Relaxed crystal structures

CdAl4Sb4S (R3m), relaxed in r2SCAN:
{"group": "R3m", "cell": {"a": 4.341, "c": 52.7}, "sites": [["Cd", "3a", 0, 0, 0], ["Al", "3a", 0, 0, 0.1961], ["Al", "3a", 0, 0, 0.3938], ["Al", "3a", 0, 0, 0.5973], ["Al", "3a", 0, 0, 0.7949], ["Sb", "3a", 0, 0, 0.1453], ["Sb", "3a", 0, 0, 0.5465], ["Sb", "3a", 0, 0, 0.7441], ["Sb", "3a", 0, 0, 0.9475], ["S", "3a", 0, 0, 0.3506]]}

CdAl4As4S (Imm2), relaxed in r2SCAN:
{"group": "Imm2", "cell": {"a": 4.022, "b": 20.086, "c": 5.739}, "sites": [["Cd", "2a", 0, 0, 0.008], ["S", "2b", 0, 0.5, 0.8021], ["Al", "4d", 0, 0.2032, -0.0051], ["Al", "4d", 0, 0.3994, 0.0071], ["As", "4d", 0, 0.1051, 0.7454], ["As", "4d", 0, 0.3029, 0.7428]]}
